Relaxed surfaces of FePtKO4 (P21/m)

Miller indices refer to the conventional cell with roughly a = 5.3 Å, b = 6.1 Å, c = 6.5 Å, beta = 105.2°. A slab's termination, or an adsorbate's site, needn't be the most stable one. Unless it was free, the lattice is the bulk crystal's, which may come from another functional.

A (001) slab (8 Fe, 8 K, 32 O and 8 Pt atoms), relaxed in r2SCAN+U:
56
Lattice="6.1165 0 0 0 10.5631 0 0 0 28.1063" pbc="T T F"
K 1.529 5.278 8.055
K 1.529 10.56 8.055
O 0.015 0.874 9.87
O 3.043 0.874 9.87
O 1.529 3.536 9.885
O 4.587 3.556 9.881
O 0.015 6.156 9.87
O 3.043 6.156 9.87
O 1.529 8.817 9.885
O 4.587 8.838 9.881
Fe 4.587 1.763 10.841
Fe 4.587 7.045 10.841
Fe 1.529 1.774 10.912
Pt 3.061 4.401 10.909
Pt 6.114 4.401 10.909
Fe 1.529 7.055 10.912
Pt 3.061 9.683 10.908
Pt 6.114 9.683 10.908
O 3.066 2.637 11.931
O 6.109 2.637 11.931
O 1.529 5.263 11.928
O 4.587 5.273 11.905
O 3.066 7.919 11.931
O 6.109 7.919 11.931
O 1.529 10.544 11.928
O 4.587 10.554 11.905
K 4.587 3.613 13.984
K 4.587 8.894 13.984
K 1.529 1.633 14.123
K 1.529 6.915 14.122
O 0.008 2.609 16.175
O 3.05 2.609 16.175
O 1.529 5.255 16.201
O 4.587 5.265 16.179
O 0.008 7.89 16.175
O 3.05 7.89 16.175
O 1.529 10.536 16.201
O 4.587 10.546 16.179
Pt 0.003 0.844 17.198
Pt 3.055 0.844 17.198
Fe 4.587 3.472 17.194
Pt 0.003 6.126 17.198
Pt 3.055 6.126 17.198
Fe 4.587 8.754 17.195
Fe 1.529 3.482 17.265
Fe 1.529 8.764 17.266
O 1.529 1.69 18.225
O 4.587 1.71 18.222
O 3.073 4.372 18.236
O 6.102 4.372 18.236
O 1.529 6.971 18.226
O 4.587 6.991 18.222
O 3.073 9.653 18.237
O 6.102 9.653 18.237
K 4.587 5.248 20.052
K 4.587 10.53 20.052
